Relaxed crystal structures

Ba3BiSnO4 (I4/mmm), relaxed in r2SCAN:
{"group": "I4/mmm", "cell": {"a": 8.268, "c": 13.837}, "sites": [["Ba", "4d", 0, 0.5, 0.25], ["Ba", "8h", 0.2294, 0.2294, 0], ["Bi", "4e", 0, 0, 0.3761], ["Sn", "4e", 0, 0, 0.1708], ["O", "16n", 0, 0.2449, 0.1264]]}

Ba3BiSnO4 (P4/nmm), relaxed in r2SCAN:
{"group": "P4/nmm", "origin": 2, "cell": {"a": 4.376, "c": 21.436}, "sites": [["O", "2a", 0.75, 0.25, 0], ["Ba", "2c", 0.25, 0.25, 0.0574], ["Bi", "2c", 0.25, 0.25, 0.8111], ["Ba", "2c", 0.25, 0.25, 0.2679], ["O", "4f", 0.75, 0.25, 0.3496], ["Sn", "2c", 0.25, 0.25, 0.6516], ["O", "2c", 0.25, 0.25, 0.5564], ["Ba", "2c", 0.25, 0.25, 0.4369]]}

Ba3BiSnO4 (C2/m), relaxed in r2SCAN:
{"group": "C2/m", "cell": {"a": 29.558, "b": 4.208, "c": 6.156, "beta": 95.94}, "sites": [["Ba", "4i", 0.1662, 0, 0.331], ["Ba", "4i", 0.3605, 0, 0.1788], ["Ba", "4i", 0.4526, 0, 0.7259], ["Bi", "4i", 0.2449, 0, 0.8099], ["Sn", "4i", 0.0491, 0, 0.7744], ["O", "2a", 0, 0, 0], ["O", "2c", 0, 0, 0.5], ["O", "4i", 0.1002, 0, 0.0329], ["O", "4i", 0.1002, 0, 0.5675], ["O", "4i", 0.4535, 0, 0.227]]}

Ba3BiSnO4 (P4/nmm), relaxed in r2SCAN:
{"group": "P4/nmm", "origin": 2, "cell": {"a": 4.196, "c": 88.257}, "sites": [["Sn", "2c", 0.25, 0.25, 0.0375], ["O", "4f", 0.75, 0.25, 0.0375], ["O", "2c", 0.25, 0.25, 0.0142], ["O", "2c", 0.25, 0.25, 0.0608], ["Ba", "2c", 0.25, 0.25, 0.9844], ["Ba", "2c", 0.25, 0.25, 0.9407], ["Sn", "2c", 0.25, 0.25, 0.8875], ["O", "4f", 0.75, 0.25, 0.1125], ["O", "2c", 0.25, 0.25, 0.9109], ["O", "2c", 0.25, 0.25, 0.8642], ["Ba", "2c", 0.25, 0.25, 0.0906], ["Ba", "2c", 0.25, 0.25, 0.1342], ["Sn", "2c", 0.25, 0.25, 0.1875], ["O", "4f", 0.75, 0.25, 0.1875], ["O", "2c", 0.25, 0.25, 0.1641], ["O", "2c", 0.25, 0.25, 0.2109], ["Ba", "2c", 0.25, 0.25, 0.8345], ["Ba", "2c", 0.25, 0.25, 0.7908], ["Sn", "2c", 0.25, 0.25, 0.7374], ["O", "4f", 0.75, 0.25, 0.2629], ["O", "2c", 0.25, 0.25, 0.7608], ["O", "2c", 0.25, 0.25, 0.7137], ["Ba", "2c", 0.25, 0.25, 0.2404], ["Ba", "2c", 0.25, 0.25, 0.284], ["Ba", "2c", 0.25, 0.25, 0.6835], ["Ba", "2c", 0.25, 0.25, 0.6386], ["Ba", "2c", 0.25, 0.25, 0.5864], ["Ba", "2c", 0.25, 0.25, 0.5363], ["Bi", "2c", 0.25, 0.25, 0.3353], ["Bi", "2c", 0.25, 0.25, 0.3871], ["Bi", "2c", 0.25, 0.25, 0.4398], ["Bi", "2c", 0.25, 0.25, 0.4937]]}

Ba3BiSnO4 (Pmmn), relaxed in r2SCAN:
{"group": "Pmmn", "origin": 2, "cell": {"a": 4.179, "b": 4.174, "c": 91.731}, "sites": [["Sn", "2a", 0.25, 0.25, 0.036], ["Sn", "2a", 0.25, 0.25, 0.081], ["Sn", "2a", 0.25, 0.25, 0.126], ["Sn", "2a", 0.25, 0.25, 0.1713], ["O", "2b", 0.25, 0.75, 0.0363], ["O", "2b", 0.25, 0.75, 0.0812], ["O", "2b", 0.25, 0.75, 0.1265], ["O", "2b", 0.25, 0.75, 0.1718], ["O", "2b", 0.25, 0.75, 0.9637], ["O", "2b", 0.25, 0.75, 0.9188], ["O", "2b", 0.25, 0.75, 0.8735], ["O", "2b", 0.25, 0.75, 0.8282], ["O", "2a", 0.25, 0.25, 0.0136], ["O", "2a", 0.25, 0.25, 0.0585], ["O", "2a", 0.25, 0.25, 0.1036], ["O", "2a", 0.25, 0.25, 0.149], ["O", "2a", 0.25, 0.25, 0.1942], ["Ba", "2a", 0.25, 0.25, 0.9848], ["Ba", "2a", 0.25, 0.25, 0.9413], ["Ba", "2a", 0.25, 0.25, 0.8968], ["Ba", "2a", 0.25, 0.25, 0.8523], ["Ba", "2a", 0.25, 0.25, 0.8088], ["Ba", "2a", 0.25, 0.25, 0.2226], ["Bi", "2a", 0.25, 0.25, 0.7587], ["Ba", "2a", 0.25, 0.25, 0.2659], ["O", "2b", 0.25, 0.75, 0.2824], ["Ba", "2a", 0.25, 0.25, 0.7007], ["Bi", "2a", 0.25, 0.25, 0.3244], ["Ba", "2a", 0.25, 0.25, 0.6503], ["O", "2b", 0.25, 0.75, 0.3664], ["Ba", "2a", 0.25, 0.25, 0.3831], ["Bi", "2a", 0.25, 0.25, 0.5917], ["Ba", "2a", 0.25, 0.25, 0.4328], ["O", "2b", 0.25, 0.75, 0.4504], ["Ba", "2a", 0.25, 0.25, 0.5342], ["Bi", "2a", 0.25, 0.25, 0.4938]]}

Ba3BiSnO4 (P4mm), relaxed in r2SCAN:
{"group": "P4mm", "cell": {"a": 4.177, "c": 89.173}, "sites": [["Sn", "1a", 0, 0, 0], ["O", "2c", 0.5, 0, -0.0002], ["O", "1a", 0, 0, 0.977], ["O", "1a", 0, 0, 0.0231], ["Ba", "1b", 0.5, 0.5, 0.9771], ["Ba", "1b", 0.5, 0.5, 0.0214], ["Sn", "1b", 0.5, 0.5, 0.0743], ["O", "2c", 0.5, 0, 0.0744], ["O", "1b", 0.5, 0.5, 0.0512], ["O", "1b", 0.5, 0.5, 0.0975], ["Ba", "1a", 0, 0, 0.0525], ["Ba", "1a", 0, 0, 0.0959], ["Sn", "1a", 0, 0, 0.1487], ["O", "2c", 0.5, 0, 0.1488], ["O", "1a", 0, 0, 0.1256], ["O", "1a", 0, 0, 0.1719], ["Ba", "1b", 0.5, 0.5, 0.1269], ["Ba", "1b", 0.5, 0.5, 0.1703], ["Sn", "1b", 0.5, 0.5, 0.2231], ["O", "2c", 0.5, 0, 0.2232], ["O", "1b", 0.5, 0.5, 0.2001], ["O", "1b", 0.5, 0.5, 0.2463], ["Ba", "1a", 0, 0, 0.2013], ["Ba", "1a", 0, 0, 0.2447], ["Sn", "1a", 0, 0, 0.2976], ["O", "2c", 0.5, 0, 0.2976], ["O", "1a", 0, 0, 0.2745], ["O", "1a", 0, 0, 0.3207], ["Ba", "1b", 0.5, 0.5, 0.2757], ["Ba", "1b", 0.5, 0.5, 0.3192], ["Sn", "1b", 0.5, 0.5, 0.372], ["O", "2c", 0.5, 0, 0.3721], ["O", "1b", 0.5, 0.5, 0.3489], ["O", "1b", 0.5, 0.5, 0.3952], ["Ba", "1a", 0, 0, 0.3502], ["Ba", "1a", 0, 0, 0.3936], ["Sn", "1a", 0, 0, 0.4464], ["O", "2c", 0.5, 0, 0.4465], ["O", "1a", 0, 0, 0.4233], ["O", "1a", 0, 0, 0.4697], ["Ba", "1b", 0.5, 0.5, 0.4246], ["Ba", "1b", 0.5, 0.5, 0.468], ["Sn", "1b", 0.5, 0.5, 0.5211], ["O", "2c", 0.5, 0, 0.5214], ["O", "1b", 0.5, 0.5, 0.4978], ["O", "1b", 0.5, 0.5, 0.5445], ["Ba", "1a", 0, 0, 0.499], ["Ba", "1a", 0, 0, 0.5423], ["Ba", "1b", 0.5, 0.5, 0.5745], ["Bi", "1a", 0, 0, 0.5934], ["Ba", "1b", 0.5, 0.5, 0.6192], ["Bi", "1a", 0, 0, 0.6448], ["Ba", "1b", 0.5, 0.5, 0.6712], ["Bi", "1a", 0, 0, 0.6976], ["Ba", "1b", 0.5, 0.5, 0.7241], ["Bi", "1a", 0, 0, 0.7506], ["Ba", "1b", 0.5, 0.5, 0.777], ["Bi", "1a", 0, 0, 0.8035], ["Ba", "1b", 0.5, 0.5, 0.8298], ["Bi", "1a", 0, 0, 0.8562], ["Ba", "1b", 0.5, 0.5, 0.8816], ["Bi", "1a", 0, 0, 0.9073], ["Ba", "1b", 0.5, 0.5, 0.9285], ["Bi", "1a", 0, 0, 0.9498]]}

Ba3BiSnO4 (P-1), relaxed in r2SCAN:
{"group": "P-1", "cell": {"a": 7.627, "b": 12.046, "c": 6.285, "alpha": 73.07, "beta": 89.84, "gamma": 63.83}, "sites": [["Bi", "2i", 0.2098, -0.0085, -0.0005], ["Sn", "2i", 0.0248, 0.2685, 0.8596], ["O", "2i", 0.1711, 0.3685, 0.7389], ["O", "2i", 0.9025, 0.3562, 0.0844], ["O", "2i", 0.7987, 0.3574, 0.6085], ["Ba", "2i", 0.8135, 0.1962, 0.3962], ["Ba", "2i", 0.1554, 0.3988, 0.3032], ["Ba", "2i", 0.4516, 0.4342, 0.7914], ["O", "2i", 0.4917, 0.3635, 0.2258]]}

Ba3BiSnO4 (Cmcm), relaxed in r2SCAN:
{"group": "Cmcm", "cell": {"a": 4.198, "b": 176.481, "c": 4.202}, "sites": [["Ba", "4c", 0, 0.0184, 0.25], ["Ba", "4c", 0, 0.0435, 0.25], ["Ba", "4c", 0, 0.0695, 0.25], ["Ba", "4c", 0, 0.0919, 0.25], ["Ba", "4c", 0, 0.1455, 0.25], ["Ba", "4c", 0, 0.1673, 0.25], ["Ba", "4c", 0, 0.2204, 0.25], ["Ba", "4c", 0, 0.2422, 0.25], ["Ba", "4c", 0, 0.2953, 0.25], ["Ba", "4c", 0, 0.3171, 0.25], ["Ba", "4c", 0, 0.3702, 0.25], ["Ba", "4c", 0, 0.3919, 0.25], ["Bi", "4c", 0, 0.4175, 0.25], ["Bi", "4c", 0, 0.4434, 0.25], ["Bi", "4c", 0, 0.4697, 0.25], ["Bi", "4c", 0, 0.4941, 0.25], ["Sn", "4c", 0, 0.1188, 0.25], ["Sn", "4c", 0, 0.1938, 0.25], ["Sn", "4c", 0, 0.2687, 0.25], ["Sn", "4c", 0, 0.3437, 0.25], ["O", "4c", 0, 0.107, 0.25], ["O", "4c", 0, 0.1305, 0.25], ["O", "4c", 0, 0.1821, 0.25], ["O", "4c", 0, 0.2054, 0.25], ["O", "4c", 0, 0.2571, 0.25], ["O", "4c", 0, 0.2804, 0.25], ["O", "4c", 0, 0.332, 0.25], ["O", "4c", 0, 0.3554, 0.25], ["O", "4c", 0, 0.6186, 0.25], ["O", "4c", 0, 0.6563, 0.25], ["O", "4c", 0, 0.6938, 0.25], ["O", "4c", 0, 0.7313, 0.25], ["O", "4c", 0, 0.7687, 0.25], ["O", "4c", 0, 0.8062, 0.25], ["O", "4c", 0, 0.8437, 0.25], ["O", "4c", 0, 0.8814, 0.25]]}

Ba3BiSnO4 (Aem2), relaxed in r2SCAN:
{"group": "Aem2", "cell": {"a": 89.386, "b": 5.917, "c": 5.918}, "sites": [["Ba", "4c", 0.0146, 0.25, 0.025], ["O", "4c", 0.9852, 0.25, 0.9775], ["Sn", "4c", 0.0668, 0.25, 0.0067], ["O", "8d", 0.0667, 0.0006, 0.2572], ["O", "4c", 0.0437, 0.25, 1.0055], ["O", "4c", 0.0898, 0.25, 0.0064], ["Ba", "4c", 0.955, 0.25, 0.0076], ["Ba", "4c", 0.9117, 0.25, 0.0068], ["Sn", "4c", 0.8591, 0.25, 0.0066], ["O", "8d", 0.1409, 0, 0.2566], ["O", "4c", 0.8822, 0.25, 0.0065], ["O", "4c", 0.8361, 0.25, 0.0066], ["Ba", "4c", 0.1193, 0.25, 0.0066], ["Ba", "4c", 0.1625, 0.25, 0.0066], ["Sn", "4c", 0.215, 0.25, 0.0065], ["O", "8d", 0.215, 0, 0.2565], ["O", "4c", 0.192, 0.25, 0.0065], ["O", "4c", 0.2381, 0.25, 0.0065], ["Ba", "4c", 0.8066, 0.25, 0.0065], ["Ba", "4c", 0.7635, 0.25, 0.0065], ["Sn", "4c", 0.7111, 0.25, 0.0065], ["O", "8d", 0.2903, 0, 0.2565], ["O", "4c", 0.7342, 0.25, 0.0065], ["Ba", "4c", 0.2677, 0.25, 0.0065], ["Ba", "4c", 0.312, 0.25, 0.0065], ["Ba", "4c", 0.3622, 0.25, 0.0065], ["Ba", "4c", 0.4141, 0.25, 0.0064], ["Ba", "4c", 0.4644, 0.25, 0.0064], ["Bi", "4c", 0.6637, 0.25, 0.0065], ["Bi", "4c", 0.6119, 0.25, 0.0065], ["Bi", "4c", 0.5596, 0.25, 0.0064], ["Bi", "4c", 0.5062, 0.25, 0.0064]]}

Ba3BiSnO4 (P4/nmm), no spin, relaxed in r2SCAN:
{"group": "P4/nmm", "origin": 2, "cell": {"a": 4.196, "c": 88.238}, "sites": [["Sn", "2c", 0.25, 0.25, 0.0375], ["O", "4f", 0.75, 0.25, 0.0375], ["O", "2c", 0.25, 0.25, 0.0142], ["O", "2c", 0.25, 0.25, 0.0608], ["Ba", "2c", 0.25, 0.25, 0.9844], ["Ba", "2c", 0.25, 0.25, 0.9407], ["Sn", "2c", 0.25, 0.25, 0.8875], ["O", "4f", 0.75, 0.25, 0.1125], ["O", "2c", 0.25, 0.25, 0.9108], ["O", "2c", 0.25, 0.25, 0.8642], ["Ba", "2c", 0.25, 0.25, 0.0906], ["Ba", "2c", 0.25, 0.25, 0.1343], ["Sn", "2c", 0.25, 0.25, 0.1875], ["O", "4f", 0.75, 0.25, 0.1876], ["O", "2c", 0.25, 0.25, 0.1642], ["O", "2c", 0.25, 0.25, 0.2109], ["Ba", "2c", 0.25, 0.25, 0.8344], ["Ba", "2c", 0.25, 0.25, 0.7908], ["Sn", "2c", 0.25, 0.25, 0.7373], ["O", "4f", 0.75, 0.25, 0.263], ["O", "2c", 0.25, 0.25, 0.7608], ["O", "2c", 0.25, 0.25, 0.7137], ["Ba", "2c", 0.25, 0.25, 0.2405], ["Ba", "2c", 0.25, 0.25, 0.2841], ["Ba", "2c", 0.25, 0.25, 0.6835], ["Ba", "2c", 0.25, 0.25, 0.6385], ["Ba", "2c", 0.25, 0.25, 0.5864], ["Ba", "2c", 0.25, 0.25, 0.5363], ["Bi", "2c", 0.25, 0.25, 0.3353], ["Bi", "2c", 0.25, 0.25, 0.3871], ["Bi", "2c", 0.25, 0.25, 0.4398], ["Bi", "2c", 0.25, 0.25, 0.4937]]}

Ba3BiSnO4 (P1), relaxed in r2SCAN:
{"group": "P1", "cell": {"a": 8.008, "b": 6.23, "c": 9.156, "alpha": 88.21, "beta": 91.88, "gamma": 94.36}, "sites": [["O", "1a", 0.55, 0.44, 0.03], ["O", "1a", 0.6313, 0.6078, 0.5997], ["Ba", "1a", 0.5432, 0.0427, 0.0384], ["Ba", "1a", 0.8294, 0.5738, 1.0897], ["Ba", "1a", 0.6112, 0.0103, 0.5768], ["Ba", "1a", -0.0757, 0.5425, 0.5455], ["Ba", "1a", 0.4605, 0.523, 0.3638], ["Ba", "1a", 0.4001, 0.5123, 0.7729], ["Bi", "1a", 0.1596, 0.194, 0.1282], ["Bi", "1a", 0.9548, 1.1072, 0.8532], ["Sn", "1a", 0.8992, 0.0668, 0.3142], ["Sn", "1a", 0.2003, 0.001, 0.646], ["O", "1a", 0.7138, 0.8414, 0.2713], ["O", "1a", 0.7572, 0.3143, 0.3359], ["O", "1a", 0.9511, 1.0076, 0.5264], ["O", "1a", 0.4055, -0.0307, 0.7939], ["O", "1a", 0.2372, 0.7265, 0.5527], ["O", "1a", 0.3275, 0.233, 0.5348]]}

Ba3BiSnO4 (P4/nmm), relaxed in r2SCAN:
{"group": "P4/nmm", "origin": 2, "cell": {"a": 4.244, "c": 21.559}, "sites": [["Sn", "2c", 0.25, 0.25, 0.1529], ["O", "4f", 0.75, 0.25, 0.1532], ["O", "2c", 0.25, 0.25, 0.0573], ["O", "2c", 0.25, 0.25, 0.2483], ["Ba", "2c", 0.25, 0.25, 0.9362], ["Ba", "2c", 0.25, 0.25, 0.7604], ["Ba", "2c", 0.25, 0.25, 0.3742], ["Bi", "2c", 0.25, 0.25, 0.5462]]}

Ba3BiSnO4 (P-1), relaxed in r2SCAN:
{"group": "P-1", "cell": {"a": 5.999, "b": 9.26, "c": 15.308, "alpha": 79.63, "beta": 84.18, "gamma": 89.37}, "sites": [["Ba", "2i", 0.1693, 0.9463, 0.3317], ["Ba", "2i", 0.2244, 0.1688, 0.0969], ["Ba", "2i", 0.2294, 0.7794, 0.0946], ["Ba", "2i", 0.2644, 0.5237, 0.9182], ["Ba", "2i", 0.3189, 0.8207, 0.7176], ["Ba", "2i", 0.3188, 0.3239, 0.7155], ["Bi", "2i", 0.3077, 0.6123, 0.5006], ["Bi", "2i", 0.3516, 0.1363, 0.5085], ["Sn", "2i", 0.1898, 0.4404, 0.2383], ["Sn", "2i", 0.2747, 0.034, 0.8946], ["O", "1a", 0, 0, 0], ["O", "1d", 0.5, 0, 0], ["O", "2i", 0.0536, 0.0743, 0.7987], ["O", "2i", 0.1293, 0.2209, 0.2596], ["O", "2i", 0.2191, 0.4706, 0.0943], ["O", "2i", 0.2763, 0.809, 0.9009], ["O", "2i", 0.2712, 0.254, 0.9051], ["O", "2i", 0.4581, 0.931, 0.203], ["O", "2i", 0.4719, 0.5614, 0.7605]]}
